Relaxed structures: P-3m1 Cs2PtC2(10-10) on Cc Cu2SiSe3(010)

4 cells of Cs2PtC2(10-10) on 3 of Cu2SiSe3(010), with [0001] along [10-1]; the film is strained by +3.9% and +3.5% in the plane and −3.3% along its normal. The learned potential PET-MAD placed the film on the substrate, for up to three pairs of terminations. DFT then relaxed up to 6 Å on each side of the interface, with the rest of the substrate held and the rest of the film rigid, and the same atoms of each slab alone.

The interface (40 C, 40 Cs, 48 Cu, 20 Pt, 72 Se and 24 Si atoms), relaxed in r2SCAN+rVV10:
244
Lattice="8.761 6.3166 0 -11.1983 6.3166 0 0 0 60.48" pbc="T T F"
Se -8.831 5.409 7.22
Se -2.178 5.409 7.22
Se 4.475 5.409 7.22
Se 0.068 2.44 7.378
Se -4.477 8.756 7.378
Se 2.176 8.756 7.378
Si -1.809 3.396 8.075
Si -6.354 9.713 8.075
Si 0.299 9.713 8.075
Cu -10.635 6.58 8.225
Cu -3.982 6.58 8.225
Cu 2.671 6.58 8.225
Cu -7.941 6.154 9.319
Cu -1.288 6.154 9.319
Cu 5.365 6.154 9.319
Se -3.254 2.298 9.372
Se -7.799 8.614 9.372
Se -1.146 8.614 9.372
Cu 1.105 3.074 9.465
Cu -3.441 9.391 9.465
Cu 3.213 9.391 9.465
Se -5.579 5.5 9.591
Se 1.074 5.5 9.591
Se -3.471 11.817 9.591
Cu -2.29 3.161 11.38
Cu 4.363 3.161 11.38
Se -8.919 5.552 11.434
Se -2.266 5.552 11.434
Se 4.387 5.552 11.434
Si -4.443 6.156 11.409
Si 2.21 6.156 11.409
Cu -0.182 9.478 11.38
Si -2.335 12.473 11.409
Se 0.008 2.242 11.488
Se -4.537 8.559 11.488
Se 2.116 8.559 11.488
Se -5.598 5.404 13.332
Se 1.055 5.404 13.332
Se -3.49 11.721 13.332
Se -3.304 2.386 13.402
Si 1.179 3.006 13.403
Cu -7.871 6.314 13.428
Cu -1.218 6.314 13.428
Cu 5.435 6.314 13.428
Se -7.849 8.702 13.402
Se -1.196 8.702 13.402
Si -3.366 9.323 13.403
Si 3.287 9.323 13.403
Se 0.04 2.358 15.241
Se -4.506 8.675 15.241
Se 2.148 8.675 15.241
Cu -11.144 6.3 15.276
Cu -4.49 6.299 15.276
Cu 2.163 6.299 15.276
Cu -2.218 3.141 15.391
Se -8.886 5.517 15.426
Se -2.233 5.517 15.426
Se 4.42 5.517 15.426
Cu -6.763 9.458 15.391
Cu -0.11 9.458 15.391
Cu 1.054 3.156 17.24
Cu -3.491 9.473 17.24
Cu 3.162 9.473 17.24
Se -3.326 2.246 17.335
Se -5.577 5.544 17.265
Se 1.077 5.544 17.265
Si -7.747 6.164 17.264
Si -1.094 6.164 17.264
Si 5.56 6.164 17.264
Se -7.871 8.563 17.335
Se -1.218 8.563 17.335
Se -3.469 11.861 17.265
Se 0.023 2.386 19.245
Si -2.148 3.006 19.246
Se -8.925 5.404 19.175
Se -2.272 5.404 19.175
Se 4.381 5.404 19.175
Se -4.523 8.702 19.245
Se 2.13 8.702 19.245
Si -6.693 9.323 19.246
Si -0.04 9.323 19.246
Cu -4.545 6.314 19.27
Cu 2.108 6.314 19.27
Cu -2.437 12.631 19.27
Se -3.287 2.358 21.084
Cu -7.817 6.3 21.119
Cu -1.164 6.299 21.119
Cu 5.489 6.299 21.119
Se -7.832 8.675 21.084
Se -1.179 8.675 21.084
Cu -5.544 3.141 21.234
Cu 1.109 3.141 21.234
Cu -3.437 9.458 21.234
Se -5.56 5.517 21.269
Se 1.094 5.517 21.269
Se -3.452 11.833 21.269
Cu -2.272 3.156 23.082
Se -8.903 5.544 23.108
Se -2.25 5.544 23.108
Se 4.403 5.544 23.108
Si -4.42 6.164 23.107
Si 2.233 6.164 23.107
Cu -6.817 9.473 23.082
Cu -0.164 9.473 23.082
Si -2.312 12.481 23.107
Se 0.001 2.246 23.178
Se -4.544 8.563 23.178
Se 2.109 8.563 23.178
Se -3.336 2.344 25.048
Se -5.619 5.382 25.009
Se 1.078 5.373 25.023
Se -7.868 8.671 25.027
Se -1.237 8.659 25.018
Se -3.529 11.694 25.003
Si 1.165 2.987 25.08
Si -3.397 9.308 25.089
Si 3.261 9.306 25.091
Cu 5.319 6.272 25.23
Cu -1.247 6.285 25.345
Cu -7.948 6.288 25.388
Se 2.135 8.536 26.885
Se -4.471 8.601 26.937
Se 0.138 2.292 26.951
Cu 2.34 6.098 27.024
Cu -4.399 6.175 26.995
Cu -2.261 2.614 27.213
Se -2.273 5.178 27.175
Se 4.521 5.223 27.206
Se -9.128 5.253 27.193
Cu 8.496 6.144 27.222
Cu -6.899 8.992 27.232
Cu -0.244 9.027 27.201
Si -7.463 6.674 27.92
Si -0.748 6.657 27.967
Si 6.121 6.634 28.075
Cu -5.157 3.378 28.319
Cu 1.729 3.555 28.259
Cu -3.005 9.85 28.362
Se -5.722 5.57 28.92
Se 1.023 5.687 28.999
Se -3.39 2.174 29.272
Se -7.923 8.438 29.34
Se -1.308 8.445 29.259
Se 7.655 5.566 29.413
Cs -0.411 2.853 31.123
Cs 3.815 5.835 31.15
Cs 0.367 10.9 31.16
Cs -4.17 7.673 31.268
C -3.9 4.091 32.816
C -2.852 4.839 32.822
Pt -1.179 6.036 32.845
C 0.491 7.234 32.835
C 1.534 7.988 32.826
Pt 3.197 9.199 32.824
C -10.48 6.53 32.909
Pt -8.815 7.74 32.916
C -7.15 8.949 32.936
C -6.111 9.702 32.934
Pt -4.433 10.897 32.916
C -2.757 12.092 32.913
Cs 6.11 7.724 34.321
Cs -1.663 9.258 34.345
Cs 1.71 4.548 34.384
Cs -6.084 6.082 34.387
Cs -2.384 5.164 36.032
Cs 2.008 8.323 36.031
Cs -10.176 6.745 36.071
Cs -5.77 9.919 36.081
C -2.214 1.616 37.587
C -1.223 2.412 37.569
Pt 0.473 3.596 37.578
C 2.166 4.774 37.587
Pt -7.316 5.175 37.578
C 3.157 5.57 37.569
C -5.623 6.354 37.587
Pt 4.854 6.754 37.578
C -4.632 7.149 37.569
Pt -2.936 8.333 37.578
C -1.243 9.512 37.587
C -0.251 10.307 37.569
Cs -4.415 3.643 39.125
Cs -0.035 6.801 39.125
Cs -7.824 8.381 39.125
Cs -3.443 11.539 39.125
Cs -0.716 2.749 40.75
Cs 3.664 5.908 40.75
Cs -4.125 7.487 40.75
Cs 0.255 10.645 40.75
C -3.919 3.985 42.308
C -2.928 4.78 42.29
Pt -1.231 5.965 42.299
C -10.717 6.359 42.29
C 0.462 7.143 42.308
Pt -9.021 7.544 42.299
C 1.453 7.938 42.29
C -7.328 8.722 42.308
Pt 3.149 9.123 42.299
C -6.337 9.518 42.29
Pt -4.64 10.702 42.299
C -2.947 11.881 42.308
Cs 1.67 4.433 43.846
Cs -6.119 6.012 43.846
Cs 6.051 7.591 43.846
Cs -1.739 9.17 43.846
Cs -2.421 5.118 45.471
Cs -10.21 6.697 45.471
Cs 1.96 8.276 45.471
Cs -5.83 9.856 45.471
C -2.214 1.616 47.029
C -1.223 2.412 47.011
Pt 0.473 3.596 47.02
C 2.166 4.774 47.029
Pt -7.316 5.175 47.02
C 3.157 5.57 47.011
C -5.623 6.354 47.029
Pt 4.854 6.754 47.02
C -4.632 7.149 47.011
Pt -2.936 8.333 47.02
C -1.243 9.512 47.029
C -0.251 10.307 47.011
Cs -4.415 3.643 48.567
Cs -0.035 6.801 48.567
Cs -7.824 8.381 48.567
Cs -3.443 11.539 48.567
Cs -0.732 2.687 50.142
Cs 3.648 5.845 50.142
Cs -4.141 7.424 50.142
Cs 0.239 10.583 50.142
C -4.2 3.784 51.735
C -3.163 4.534 51.74
Pt -1.491 5.74 51.732
C 0.18 6.942 51.735
Pt -9.281 7.319 51.732
C 1.217 7.692 51.74
C -7.609 8.522 51.735
Pt 2.889 8.898 51.732
C -6.572 9.271 51.74
Pt -4.9 10.477 51.732
C -3.229 11.68 51.735
C -2.192 12.429 51.74
Cs 1.626 4.39 53.214
Cs -6.164 5.969 53.214
Cs 6.006 7.548 53.214
Cs -1.783 9.127 53.214

The strained slab of P-3m1 Cs2PtC2(10-10) alone (40 C, 40 Cs and 20 Pt atoms), relaxed in r2SCAN+rVV10:
100
Lattice="8.761 6.3166 0 -11.1983 6.3166 0 0 0 35.84" pbc="T T F"
Cs -0.619 2.86 7.038
Cs 3.762 6.018 7.038
Cs -4.028 7.597 7.038
Cs 0.353 10.755 7.038
C -3.619 4.29 8.444
C -2.579 5.04 8.446
C -10.369 6.619 8.446
C 0.761 7.448 8.444
C 1.801 8.199 8.446
C -7.028 9.027 8.444
C -5.988 9.778 8.446
C -2.648 12.186 8.444
Pt -5.29 3.086 8.453
Pt -0.909 6.244 8.453
Pt -8.699 7.823 8.453
Pt -4.319 10.981 8.453
Cs 1.72 4.534 10.063
Cs -6.07 6.113 10.063
Cs 6.1 7.692 10.063
Cs -1.689 9.271 10.063
Cs -2.359 5.176 11.64
Cs -10.148 6.755 11.64
Cs 2.022 8.334 11.64
Cs -5.768 9.913 11.641
C -2.228 1.595 13.205
C -1.237 2.391 13.187
Pt 0.459 3.575 13.196
C 2.152 4.754 13.205
Pt -7.331 5.154 13.196
C 3.143 5.549 13.187
C -5.637 6.333 13.205
Pt 4.839 6.733 13.196
C -4.646 7.128 13.187
Pt -2.95 8.313 13.196
C -1.257 9.491 13.205
C -0.266 10.286 13.187
Cs -4.429 3.622 14.743
Cs -0.049 6.781 14.743
Cs -7.838 8.36 14.743
Cs -3.458 11.518 14.743
Cs -0.73 2.729 16.368
Cs 3.65 5.887 16.368
Cs -4.139 7.466 16.368
Cs 0.241 10.624 16.368
C -3.933 3.964 17.927
C -2.942 4.759 17.908
Pt -1.245 5.944 17.917
C -10.731 6.339 17.908
C 0.448 7.122 17.927
Pt -9.035 7.523 17.917
C 1.439 7.918 17.908
C -7.342 8.701 17.927
Pt 3.135 9.102 17.917
C -6.351 9.497 17.908
Pt -4.654 10.681 17.917
C -2.961 11.86 17.927
Cs 1.656 4.412 19.464
Cs -6.134 5.991 19.464
Cs 6.036 7.57 19.464
Cs -1.753 9.149 19.464
Cs -2.435 5.097 21.089
Cs -10.224 6.677 21.089
Cs 1.946 8.256 21.089
Cs -5.844 9.835 21.089
C -2.228 1.595 22.648
C -1.237 2.391 22.629
Pt 0.459 3.575 22.638
C 2.152 4.754 22.648
Pt -7.331 5.154 22.638
C 3.143 5.549 22.629
C -5.637 6.333 22.648
Pt 4.839 6.733 22.638
C -4.646 7.128 22.629
Pt -2.95 8.313 22.638
C -1.257 9.491 22.648
C -0.266 10.286 22.629
Cs -4.429 3.622 24.185
Cs -0.049 6.781 24.185
Cs -7.838 8.36 24.185
Cs -3.458 11.518 24.185
Cs -0.746 2.666 25.76
Cs 3.634 5.824 25.76
Cs -4.155 7.404 25.76
Cs 0.225 10.562 25.76
Pt -1.505 5.719 27.35
Pt -9.295 7.298 27.35
Pt 2.875 8.877 27.35
Pt -4.914 10.456 27.35
C -4.214 3.763 27.353
C -3.177 4.513 27.359
C 0.166 6.922 27.353
C 1.203 7.671 27.359
C -7.623 8.501 27.353
C -6.586 9.25 27.359
C -3.243 11.659 27.353
C -2.206 12.409 27.359
Cs 1.611 4.369 28.833
Cs -6.178 5.948 28.833
Cs 5.992 7.527 28.833
Cs -1.798 9.107 28.833
